Relaxed surfaces of CoPS (P213)

Miller indices refer to the conventional cell with roughly a = 5.4 Å. A slab's termination, or an adsorbate's site, needn't be the most stable one. Unless it was free, the lattice is the bulk crystal's, which may come from another functional.

A (100) slab (8 Co, 8 P and 8 S atoms), relaxed in r2SCAN+rVV10:
24
Lattice="5.3898 0 0 0 5.3898 0 0 0 23.3479" pbc="T T F"
S 0.6 3.38 7.011
P 1.969 0.737 7.099
Co 0.019 5.375 7.741
Co 2.639 2.654 7.76
P 4.761 2.082 8.214
S 3.291 4.769 8.157
S 2.072 2.051 9.716
P 0.609 4.742 9.716
Co 5.367 2.686 10.313
Co 2.681 5.355 10.335
S 4.763 0.6 10.943
P 3.313 3.297 10.943
P 2.077 0.602 12.405
S 0.627 3.295 12.405
Co 2.709 2.66 13.013
Co 0.022 5.38 13.035
P 4.781 2.048 13.632
S 3.318 4.745 13.632
P 0.629 4.777 15.134
S 2.098 2.074 15.191
Co 5.371 2.68 15.607
Co 2.751 5.349 15.588
P 3.421 3.432 16.249
S 4.79 0.685 16.337
